Relaxed structures from a DFT study of these cases:
- an O vacancy with added N near the interface of amorphous Al2O3 on amorphous InGaZnO4
- an O vacancy near the interface of amorphous Al2O3 on amorphous InGaZnO4

They can include metastable forms and reference structures, such as a clean host or a free molecule. Learned potentials proposed many of the starting structures, and made any amorphous part.

A periodic cell (Al52Ga20In20NO157Zn20, charge +4, net moment 1 μB), relaxed in r2SCAN:
270
Lattice="11 0 0 0 11 0 0 0 25.6374" pbc="T T T"
In 3.638 6.935 0.089
Ga 8.289 3.703 0.339
O 7.624 9.483 0.332
O 0.416 9.856 0.311
Zn 7.035 0.302 0.543
In 2.509 3.849 0.529
Zn 3.564 0.822 0.574
O 5.695 7.184 0.824
O 1.613 7.533 0.825
In 10.929 6.102 1.009
O 8.931 5.284 1.109
In 9.466 9.054 1.055
Ga 5.773 5.288 1.223
O 5.997 3.275 1.302
O 3.876 5.292 1.289
Zn 10.922 2.862 1.641
O 0.44 0.983 1.739
O 9.028 2.604 1.672
O 3.064 2.215 1.757
Zn 1.441 9.082 1.857
O 4.046 9.263 1.995
O 0.888 4.462 2.118
N 4.114 10.431 2.088
O 6.118 0.278 2.28
O 9.786 7.43 2.504
Ga 6.036 2.074 2.647
O 9.029 10.42 2.606
O 6.429 5.618 3.031
Zn 8.584 5.683 3.008
Ga 10.584 0.221 3.134
O 0.593 9.594 3.452
Ga 2.928 1.949 3.552
Zn 8.957 2.712 3.603
O 1.281 6.778 3.569
Ga 1.44 4.888 3.841
O 4.719 2.54 3.908
O 7.288 1.919 4.021
Ga 10.814 7.835 3.974
Zn 5.154 4.56 4.119
In 7.512 10.715 4.06
O 6.02 9.198 4.184
O 9.463 4.426 4.284
O 1.732 3.045 4.366
O 3.344 5.164 4.404
Zn 3.006 7.014 4.433
O 2.846 0.35 4.469
O 10.284 1.355 4.545
In 6.31 7.235 4.512
O 8.186 6.793 5.128
Zn 1.586 9.883 5.099
In 4.519 10.31 5.113
O 3.138 8.665 5.213
Ga 5.728 2.272 5.583
Zn 0.067 3.058 5.577
O 6.291 4.033 5.644
O 0.948 5.007 5.737
O 10.826 8.128 5.745
O 8.72 10.079 5.684
O 6.168 0.477 5.778
In 8.496 4.813 6.092
O 5.088 6.656 6.103
In 2.783 4 6.271
O 4.03 2.197 6.506
In 9.867 0.575 6.611
O 0.921 10.681 6.737
O 9.518 2.732 6.844
Zn 0.413 6.507 6.801
In 8.857 8.193 6.753
Zn 2.446 1.009 7.076
O 1.339 2.647 7.133
In 3.925 7.937 7.205
O 4.29 10.081 7.235
Zn 5.725 5.242 7.433
O 9.596 6.195 7.441
O 1.83 7.606 7.684
O 7.086 8.685 7.836
In 6.553 10.731 7.759
O 3.985 4.424 7.897
O 7.496 4.503 7.907
Ga 0.874 9.239 7.939
O 8.51 0.439 8.246
O 6.076 1.863 8.408
Ga 4.378 2.647 8.46
In 8.088 2.587 8.543
O 10.166 8.867 8.495
O 3.295 1.073 8.934
In 0.312 3.092 8.889
Zn 8.674 5.518 9.1
O 0 1.032 9.197
O 5.808 6.11 9.237
O 4.215 8.307 9.232
Ga 3.912 10.195 9.166
O 1.981 9.724 9.362
O 9.523 3.799 9.67
In 6.353 8.094 9.741
Zn 2.207 7.635 9.77
O 5.704 10.451 9.766
Zn 1.637 0.509 10.05
O 1.765 3.902 10.057
Ga 9.983 7.898 10.117
O 8.315 7.043 10.242
In 9.439 0.183 10.296
O 4.558 3.352 10.3
Ga 4.696 5.249 10.39
O 0.464 6.896 10.426
Zn 6.035 1.328 10.505
O 7.943 1.698 10.546
O 3.179 6.34 10.819
Ga 2.943 2.981 11.228
O 9.714 9.355 11.233
O 2.191 1.371 11.623
In 1.224 5.29 11.668
In 9.156 2.938 11.752
O 3.369 9.342 11.807
O 5.889 8.482 11.949
O 5.447 5.911 12.028
Zn 7.536 6.332 12.042
Ga 4.22 7.498 11.982
O 10.134 0.966 12.195
O 5.189 1.227 12.211
O 0.025 3.552 12.32
O 8.175 4.613 12.444
Zn 4.947 10.338 12.4
O 2.858 4.159 12.599
Ga 0.847 1.261 12.877
Ga 9.781 8.977 13.051
O 8.282 7.812 13.22
Ga 2.241 9.105 13.279
O 0.498 8.265 13.378
Zn 4.378 4.866 13.458
O 3.215 7.354 13.486
O 0.47 5.584 13.626
Ga 5.979 1.988 13.656
O 7.864 2.149 13.67
Ga 6.666 8.476 13.784
O 1.449 10.753 13.791
O 5.91 3.792 13.968
Al 10.99 3.954 14.122
Al 7.725 4.09 14.071
O 6.201 10.224 14.062
O 0.531 2.216 14.406
O 9.492 10.048 14.512
Al 0.575 6.975 14.617
In 9.338 1.149 14.861
O 9.348 3.783 14.897
O 7.415 5.624 15.021
O 3.003 9.241 15.09
O 5.677 7.64 15.209
O 4.086 5.693 15.312
Al 3.567 7.514 15.302
O 5.321 1.482 15.354
Al 1.818 10.465 15.542
O 10.147 7.284 15.583
O 2.991 3.356 15.736
O 1.913 6.747 15.697
Al 6.156 10.959 15.677
Al 5.779 5.736 15.824
O 0.623 4.213 15.951
Al 2.4 5.019 16.024
Al 8.591 6.533 16.044
Al 9.764 9.034 15.982
Al 1.314 2.475 16.1
O 7.812 0.335 16.219
O 2.169 0.966 16.299
O 8.121 8.311 16.291
Al 4.541 2.777 16.372
O 0.384 9.719 16.363
O 10.43 1.876 16.636
Al 9.727 3.596 16.721
O 5.685 4.136 16.75
O 5.469 9.789 16.796
Al 6.455 8.253 16.893
O 8.883 5.188 17.198
O 8.012 2.86 17.259
O 3.887 7.67 17.257
O 6.615 6.428 17.35
Al 7.206 4.373 17.628
Al 7.88 1.201 17.76
O 2.431 5.192 17.793
Al 4.112 9.312 17.816
O 2.677 10.192 17.796
O 4.224 1.976 17.902
O 1.481 2.594 18.046
Al 2.572 1.063 18.15
Al 0.915 9.625 18.085
Al 2.645 6.859 18.277
O 10.27 3.556 18.527
O 1.312 7.966 18.531
O 6.424 0.633 18.586
Al 10.792 1.797 18.645
O 10.137 9.132 18.606
Al 1.133 4.296 18.687
O 6.694 8.547 18.669
O 0.789 0.243 18.847
O 9.198 0.813 18.857
O 0.115 5.755 18.993
Al 7.173 6.835 19.12
Al 9.418 5.081 19.227
O 7.392 4.794 19.34
O 8.907 6.864 19.288
Al 10.651 7.471 19.265
Al 5.04 1.605 19.462
O 4.569 9.369 19.64
Al 6.33 10.119 19.585
Al 9.333 10.258 19.706
O 3.32 0.947 19.896
O 3.431 6.69 19.865
O 1.927 4.205 20.342
O 5.941 6.486 20.366
O 0.379 1.954 20.46
O 5.905 2.874 20.483
O 7.812 9.933 20.532
Al 0.838 0.234 20.732
Al 4.741 7.772 20.663
O 5.574 0.381 20.842
Al 6.115 4.703 20.804
O 1.984 9.837 20.856
Al 3.698 10.506 20.906
O 9.668 4.769 20.968
O 0.004 7.551 21.005
Al 2.897 5.506 21.063
O 10.282 10.456 21.131
Al 1.282 3.005 21.472
Al 1.579 8.205 21.734
Al 6.571 1.713 21.8
O 4.346 4.683 21.752
Al 10.964 5.839 21.784
O 3.473 8.212 21.867
O 5.886 8.646 22.001
O 1.723 6.303 22.111
Al 7.413 9.567 22.215
O 8.22 2.422 22.271
Al 8.803 4.279 22.432
O 7.096 4.943 22.364
O 2.666 2.433 22.519
O 0.91 0.488 22.575
O 0.402 3.99 22.605
O 3.868 10.887 22.77
Al 4.098 3.37 22.928
Al 10.486 10.26 22.887
O 6.983 0.167 23.001
O 8.939 9.092 23.041
O 5.559 2.381 23.142
O 9.718 5.962 23.117
O 0.651 8.891 23.222
Al 2.43 0.809 23.273
Al 4.416 8.313 23.333
Al 5.363 0.002 23.773
Al 6.473 5.836 23.776
Al 9.205 7.483 23.791
Al 8.716 1.755 23.852
O 4.918 6.66 23.889
O 9.331 3.551 24.248
O 9.965 0.517 24.281
Al 0.126 3.903 24.292
O 7.522 7.182 24.314
O 2.908 8.368 24.475
O 5.41 9.339 24.474
O 4.034 3.498 24.718
Al 1.114 8.469 24.87
O 2.178 0.511 24.971
Al 5.741 2.776 25.033
O 6.601 4.605 25.102
O 1.063 5.13 25.144
O 7.513 2.009 25.164
O 10.275 7.68 25.224
O 5.226 0.958 25.277
Al 6.534 8.266 25.349
O 0.63 2.572 25.359
Al 0.468 0.715 25.54

A periodic cell (Al52Ga20In20NO157Zn20, charge +3, net moment 2 μB), relaxed in r2SCAN:
270
Lattice="11 0 0 0 11 0 0 0 25.6374" pbc="T T T"
In 3.57 6.944 0.135
O 7.614 9.479 0.346
O 0.365 9.885 0.261
Ga 8.256 3.706 0.359
In 2.507 3.792 0.539
Zn 7.012 0.293 0.615
Zn 3.58 0.634 0.671
O 5.645 7.19 0.826
O 1.56 7.577 0.849
In 10.96 6.115 1.04
O 8.963 5.268 1.11
In 9.468 9.059 1.066
Ga 5.748 5.298 1.218
O 6.03 3.304 1.314
O 3.852 5.275 1.299
Zn 10.889 2.865 1.638
O 0.434 0.992 1.731
O 3.105 2.152 1.747
O 8.995 2.598 1.696
N 3.414 9.933 1.743
Zn 1.557 9.301 1.763
O 0.9 4.433 2.121
O 6.229 0.355 2.374
O 9.766 7.431 2.505
O 4.16 9.35 2.535
O 9.06 10.422 2.62
Ga 6.129 2.127 2.682
O 6.445 5.624 3.017
Zn 8.608 5.693 3.003
Ga 10.609 0.223 3.144
O 0.605 9.595 3.43
Ga 2.987 1.958 3.546
O 1.258 6.744 3.547
Zn 9.015 2.737 3.628
Ga 1.45 4.875 3.848
O 4.76 2.588 3.902
Ga 10.838 7.866 3.935
O 7.33 2.034 4.13
Zn 5.157 4.586 4.119
In 7.559 10.777 4.072
O 9.51 4.457 4.293
Zn 2.997 7.054 4.318
O 6.186 9.18 4.322
O 1.787 3.05 4.362
O 3.354 5.203 4.403
In 6.334 7.201 4.517
O 2.898 0.405 4.556
O 10.32 1.371 4.556
In 4.573 10.265 4.991
O 8.216 6.791 5.139
Zn 1.615 9.899 5.058
O 3.148 8.658 5.191
Ga 5.794 2.313 5.561
Zn 0.143 3.026 5.579
O 6.303 4.104 5.659
O 10.838 8.123 5.719
O 8.766 10.129 5.708
O 6.165 0.496 5.76
O 0.973 4.99 5.755
In 8.531 4.839 6.093
O 5.118 6.664 6.12
In 2.83 4.037 6.283
O 4.11 2.272 6.509
In 9.932 0.581 6.659
In 8.88 8.216 6.725
O 0.963 10.677 6.716
Zn 0.424 6.514 6.771
O 9.634 2.746 6.92
Zn 2.574 0.986 6.954
O 1.429 2.616 7.116
In 3.916 7.955 7.152
O 4.277 10.108 7.176
Zn 5.753 5.254 7.432
O 9.619 6.213 7.456
O 1.836 7.606 7.673
In 6.567 10.735 7.711
O 7.118 8.697 7.825
O 4.003 4.463 7.94
O 7.531 4.494 7.903
Ga 0.899 9.245 7.918
O 8.51 0.453 8.249
O 6.091 1.866 8.44
Ga 4.396 2.663 8.455
O 10.187 8.891 8.486
In 8.101 2.587 8.557
In 0.299 3.09 8.805
O 3.323 1.076 8.9
Zn 8.692 5.52 9.101
Ga 3.928 10.199 9.105
O 10.997 1.026 9.162
O 4.228 8.304 9.184
O 5.859 6.101 9.254
O 2.005 9.73 9.346
O 9.539 3.801 9.684
Zn 2.228 7.642 9.747
In 6.359 8.105 9.711
O 5.717 10.431 9.732
Zn 1.661 0.54 9.984
O 1.724 3.897 10.035
Ga 9.995 7.906 10.094
O 8.33 7.05 10.239
In 9.45 0.181 10.285
O 4.546 3.355 10.307
Ga 4.698 5.249 10.362
O 0.479 6.913 10.425
Zn 6.044 1.304 10.484
O 7.953 1.69 10.559
O 3.187 6.34 10.801
Ga 2.916 2.993 11.2
O 9.715 9.353 11.226
O 2.187 1.37 11.596
In 1.204 5.287 11.647
In 9.169 2.939 11.739
O 3.371 9.322 11.808
O 5.89 8.473 11.943
O 5.442 5.9 12.024
Zn 7.531 6.324 12.017
Ga 4.221 7.484 11.978
O 10.137 0.958 12.193
O 5.209 1.204 12.199
O 0.034 3.537 12.326
O 8.178 4.608 12.442
Zn 4.95 10.321 12.379
O 2.837 4.16 12.587
Ga 0.853 1.258 12.861
Ga 9.775 8.966 13.038
O 8.28 7.799 13.218
Ga 2.241 9.096 13.274
Zn 4.371 4.852 13.438
O 0.495 8.263 13.382
O 3.214 7.341 13.485
Ga 5.98 1.974 13.647
O 0.449 5.58 13.613
O 7.863 2.142 13.677
Ga 6.661 8.462 13.774
O 1.458 10.751 13.785
O 5.904 3.779 13.959
Al 10.991 3.945 14.12
Al 7.723 4.078 14.064
O 6.201 10.21 14.062
O 0.526 2.199 14.405
O 9.489 10.037 14.502
Al 0.57 6.964 14.609
In 9.344 1.14 14.85
O 9.348 3.777 14.896
O 7.41 5.61 15.019
O 2.992 9.225 15.093
O 5.672 7.627 15.206
O 5.32 1.469 15.35
O 4.081 5.678 15.309
Al 3.561 7.5 15.298
Al 1.81 10.455 15.539
O 10.143 7.273 15.581
O 2.989 3.341 15.738
O 1.907 6.731 15.689
Al 6.156 10.946 15.673
Al 5.773 5.722 15.819
O 0.625 4.204 15.943
Al 2.398 5.006 16.024
Al 8.587 6.52 16.038
Al 9.758 9.024 15.97
Al 1.307 2.464 16.1
O 7.812 0.323 16.217
O 2.16 0.954 16.303
O 8.117 8.299 16.288
Al 4.538 2.76 16.373
O 0.372 9.714 16.365
O 10.425 1.869 16.635
Al 9.716 3.585 16.721
O 5.679 4.122 16.748
O 5.462 9.777 16.791
Al 6.449 8.241 16.889
O 8.874 5.177 17.195
O 8.005 2.848 17.258
O 6.606 6.416 17.348
O 3.88 7.658 17.257
Al 7.199 4.363 17.628
Al 7.875 1.188 17.759
O 2.425 5.185 17.794
Al 4.107 9.301 17.818
O 2.669 10.178 17.798
O 4.218 1.962 17.904
O 1.475 2.589 18.046
Al 0.906 9.618 18.09
Al 2.562 1.05 18.155
Al 2.64 6.851 18.284
O 10.26 3.547 18.527
O 1.301 7.953 18.521
O 6.419 0.621 18.584
Al 10.787 1.791 18.649
O 10.134 9.128 18.621
Al 1.127 4.289 18.692
O 6.689 8.538 18.665
O 0.785 0.241 18.848
O 9.193 0.805 18.858
O 0.103 5.745 18.991
Al 7.162 6.824 19.118
Al 9.407 5.07 19.236
O 7.386 4.781 19.34
O 8.897 6.854 19.284
Al 10.643 7.462 19.266
Al 5.03 1.59 19.469
O 4.561 9.357 19.638
Al 6.321 10.109 19.589
Al 9.325 10.254 19.717
O 3.31 0.933 19.899
O 3.419 6.687 19.874
O 1.916 4.202 20.347
O 5.926 6.471 20.354
O 0.375 1.955 20.463
O 5.891 2.863 20.49
O 7.803 9.925 20.536
Al 0.835 0.233 20.74
Al 4.738 7.767 20.676
O 5.563 0.368 20.837
Al 6.101 4.693 20.811
O 1.967 9.826 20.846
Al 3.685 10.49 20.92
O 9.654 4.763 20.976
O 10.993 7.542 21.003
Al 2.886 5.502 21.072
O 10.273 10.465 21.139
Al 1.27 3.006 21.485
Al 1.563 8.205 21.743
Al 6.552 1.697 21.816
O 4.336 4.675 21.754
Al 10.951 5.838 21.797
O 3.464 8.227 21.868
O 5.882 8.624 21.99
O 1.714 6.306 22.114
Al 7.394 9.559 22.222
O 8.194 2.424 22.277
Al 8.78 4.285 22.445
O 7.075 4.949 22.368
O 2.656 2.443 22.527
O 0.918 0.486 22.573
O 0.396 4.004 22.613
O 3.858 10.892 22.776
Al 4.093 3.37 22.944
Al 10.473 10.269 22.896
O 6.953 0.155 22.998
O 8.922 9.092 23.044
O 9.696 5.97 23.118
O 5.536 2.356 23.157
O 0.63 8.891 23.217
Al 2.428 0.821 23.293
Al 4.38 8.293 23.356
Al 5.345 0.002 23.8
Al 6.444 5.842 23.785
Al 9.176 7.486 23.806
Al 8.703 1.775 23.863
O 4.881 6.644 23.893
O 9.314 3.566 24.243
O 9.954 0.541 24.256
Al 0.109 3.93 24.305
O 7.491 7.189 24.326
O 2.865 8.343 24.467
O 5.387 9.328 24.47
O 4.037 3.503 24.728
Al 1.068 8.46 24.877
O 2.179 0.558 24.986
Al 5.724 2.755 25.06
O 6.589 4.615 25.103
O 7.498 2.013 25.171
O 1.077 5.133 25.156
O 10.254 7.676 25.225
O 5.213 0.938 25.318
O 0.6 2.588 25.361
Al 6.506 8.274 25.373
Al 0.463 0.732 25.528

A periodic cell (Al52Ga20In20NO157Zn20, charge +1), relaxed in r2SCAN:
270
Lattice="11 0 0 0 11 0 0 0 25.6374" pbc="T T T"
Ga 8.309 3.7 0.284
O 7.572 9.474 0.308
In 2.552 3.926 0.432
O 0.447 9.843 0.408
Zn 6.837 0.227 0.59
Zn 3.732 0.787 0.658
O 5.774 7.096 0.655
In 3.602 7.252 0.823
O 1.408 7.481 0.989
Ga 5.769 5.235 1.099
O 8.855 5.329 1.054
In 10.848 6.076 1.074
In 9.452 9.104 1.106
O 5.959 3.246 1.172
O 3.899 5.26 1.285
O 9.13 2.662 1.576
Zn 0.023 2.879 1.641
O 3.061 2.289 1.666
O 0.483 1 1.781
O 5.334 0.412 2.031
Zn 1.669 9.12 2.058
O 0.868 4.506 2.181
N 3.647 8.904 2.218
O 9.666 7.481 2.544
Ga 5.782 2.121 2.56
O 8.92 10.503 2.616
O 6.361 5.603 2.932
Zn 8.437 5.775 2.944
O 4.157 7.611 3.013
Ga 10.519 0.267 3.127
Ga 2.832 2.079 3.453
Zn 8.848 2.793 3.476
O 0.472 9.643 3.534
O 7.174 1.876 3.71
In 4.441 10.177 3.666
O 1.117 6.761 3.754
O 4.613 2.681 3.905
Ga 1.301 4.896 3.965
Ga 10.709 7.918 4.015
Zn 4.989 4.713 4.073
O 2.88 0.428 4.211
O 9.25 4.5 4.233
O 6.258 9.459 4.249
In 6.101 7.399 4.252
O 1.593 3.02 4.354
Zn 2.898 7.136 4.437
In 7.739 10.949 4.415
O 10.046 1.428 4.466
O 3.181 5.182 4.593
Zn 1.671 10.093 5.037
O 7.963 6.947 5.064
O 3.169 8.884 5.19
O 6.191 4.142 5.547
Ga 5.659 2.362 5.555
Zn 0.033 2.792 5.621
O 10.698 8.08 5.808
O 0.753 4.843 5.865
O 8.911 10.141 5.9
O 6.56 0.853 5.997
In 8.262 4.999 5.966
O 5.1 6.795 6.045
In 2.693 3.99 6.354
O 4.063 2.273 6.564
In 8.729 8.21 6.742
Zn 0.301 6.467 6.75
O 0.996 10.659 6.772
In 4.024 8.262 7.015
In 9.961 0.418 7.145
Zn 2.722 0.849 7.099
O 9.674 2.537 7.111
O 1.419 2.466 7.154
Zn 5.623 5.348 7.363
O 9.425 6.238 7.408
O 4.218 10.361 7.399
O 1.856 7.553 7.583
O 7.413 4.448 7.806
O 6.959 8.769 7.811
Ga 0.904 9.135 7.848
In 6.374 10.825 7.798
O 3.941 4.486 7.967
O 8.342 0.375 8.522
Ga 4.319 2.703 8.516
O 10.172 8.916 8.472
O 5.998 1.904 8.62
In 8.014 2.576 8.56
In 0.209 3.075 8.771
Zn 8.513 5.537 9.039
O 3.263 1.158 9.096
O 4.212 8.287 9.127
O 10.847 1 9.273
O 5.892 6.08 9.257
O 1.947 9.693 9.348
Ga 3.854 10.184 9.299
Zn 2.25 7.535 9.586
O 9.438 3.852 9.653
In 6.314 8.119 9.697
Zn 1.555 0.495 9.975
O 1.645 3.898 9.997
O 5.629 10.435 9.954
Ga 9.984 7.954 10.08
O 8.306 7.102 10.216
Ga 4.681 5.26 10.35
O 4.487 3.391 10.359
O 0.46 6.929 10.371
In 9.296 0.234 10.502
Zn 5.945 1.432 10.568
O 7.878 1.794 10.692
O 3.171 6.354 10.786
Ga 2.824 2.984 11.171
O 9.742 9.374 11.283
O 2.067 1.373 11.578
In 1.193 5.336 11.609
In 9.139 3.079 11.716
O 3.41 9.342 11.785
O 5.407 5.902 12.015
Zn 7.488 6.383 11.99
Ga 4.216 7.489 11.968
O 5.92 8.433 11.973
O 5.135 1.244 12.278
O 10.971 3.664 12.287
Zn 5.064 10.323 12.272
O 10.062 1.022 12.435
O 8.107 4.676 12.466
O 2.8 4.173 12.551
Ga 0.865 1.236 12.934
Ga 9.809 8.935 13.087
O 8.305 7.79 13.243
Ga 2.296 9.127 13.275
Zn 4.33 4.853 13.427
O 0.548 8.281 13.391
O 3.239 7.363 13.492
O 0.564 5.62 13.633
Ga 5.937 2.026 13.69
O 7.805 2.205 13.744
Ga 6.689 8.467 13.8
O 1.495 10.753 13.836
O 5.872 3.832 14.015
O 6.268 10.226 14.047
Al 0.051 4 14.09
Al 7.724 4.098 14.086
O 0.782 2.374 14.335
O 9.519 10.012 14.544
Al 0.641 7 14.633
In 9.307 1.126 14.79
O 9.407 3.812 14.853
O 7.446 5.612 15.053
O 3.087 9.254 15.076
O 5.718 7.63 15.222
O 4.114 5.706 15.317
Al 3.627 7.527 15.307
O 5.337 1.469 15.386
O 10.194 7.282 15.586
Al 1.909 10.46 15.586
O 1.964 6.784 15.731
Al 6.194 10.945 15.666
O 3.052 3.39 15.77
Al 5.807 5.726 15.832
O 0.669 4.255 15.99
Al 2.446 5.049 16.046
Al 8.638 6.526 16.046
Al 9.815 9.027 16.022
Al 1.379 2.506 16.059
O 7.841 0.326 16.217
O 2.23 0.997 16.286
O 8.173 8.293 16.326
Al 4.585 2.781 16.395
O 0.451 9.702 16.357
O 10.503 1.884 16.507
Al 9.787 3.586 16.677
O 5.724 4.133 16.776
O 5.525 9.769 16.783
Al 6.508 8.243 16.932
O 8.057 2.835 17.234
O 8.933 5.173 17.185
O 3.95 7.68 17.267
O 6.655 6.417 17.365
Al 7.269 4.358 17.616
O 2.722 10.186 17.71
Al 7.897 1.174 17.773
O 2.507 5.211 17.818
Al 4.177 9.328 17.827
O 4.279 1.959 17.913
O 1.531 2.595 18.037
Al 2.627 1.064 18.133
Al 0.98 9.608 18.072
Al 2.72 6.88 18.301
O 10.322 3.539 18.493
O 1.372 7.966 18.54
O 6.475 0.552 18.623
Al 10.879 1.807 18.64
O 10.196 9.122 18.573
Al 1.166 4.314 18.651
O 6.742 8.519 18.708
O 0.857 0.226 18.837
O 9.309 0.848 18.776
O 0.137 5.763 18.906
Al 7.217 6.81 19.145
Al 9.466 5.071 19.215
O 7.48 4.771 19.323
O 8.954 6.858 19.321
Al 10.705 7.462 19.274
Al 5.114 1.539 19.453
O 4.552 9.367 19.612
Al 9.491 10.33 19.662
Al 6.38 10 19.768
O 3.337 0.912 19.88
O 3.466 6.744 19.906
O 1.918 4.239 20.331
O 5.958 6.41 20.341
O 6.014 2.824 20.415
O 0.459 1.935 20.454
O 7.992 10.171 20.485
Al 0.971 0.222 20.738
Al 4.846 7.784 20.694
Al 6.171 4.642 20.769
O 5.579 0.379 20.865
O 9.78 4.724 20.942
O 2.056 9.776 20.851
Al 3.749 10.487 20.92
Al 2.965 5.494 21.041
O 0.105 7.5 21.007
O 10.433 10.416 21.112
Al 1.34 3.003 21.468
O 6.185 8.799 21.464
O 4.392 4.593 21.624
Al 6.639 1.682 21.779
Al 0.06 5.796 21.815
Al 1.661 8.184 21.769
O 3.619 8.246 21.963
O 1.833 6.29 22.139
Al 7.606 9.61 22.108
O 8.31 2.332 22.246
O 7.207 4.871 22.279
Al 8.888 4.192 22.388
O 2.717 2.439 22.507
O 1.022 0.47 22.58
O 0.463 3.974 22.616
O 3.88 10.911 22.733
Al 4.164 3.372 22.888
Al 10.613 10.242 22.892
O 7.031 0.11 22.975
O 9.059 9.075 22.976
O 5.665 2.458 23.066
O 9.793 5.944 23.097
Al 2.506 0.837 23.343
O 0.758 8.857 23.288
O 5.01 6.451 23.638
Al 4.186 7.956 23.577
Al 6.574 5.763 23.687
Al 5.387 10.812 23.66
Al 9.271 7.469 23.753
Al 8.751 1.671 23.865
O 9.358 3.498 24.201
O 7.577 7.164 24.183
O 10.036 0.462 24.258
Al 0.138 3.836 24.301
O 5.405 9.13 24.26
O 4.081 3.449 24.664
O 2.85 8.114 24.692
Al 5.797 2.713 24.936
O 2.291 0.464 25.041
O 6.694 4.542 25.01
Al 1.052 8.384 25.014
O 5.251 0.864 25.084
O 7.54 1.934 25.161
O 0.974 5.088 25.178
O 10.226 7.712 25.234
Al 6.586 8.207 25.233
O 0.686 2.502 25.319
Al 0.568 0.664 25.605
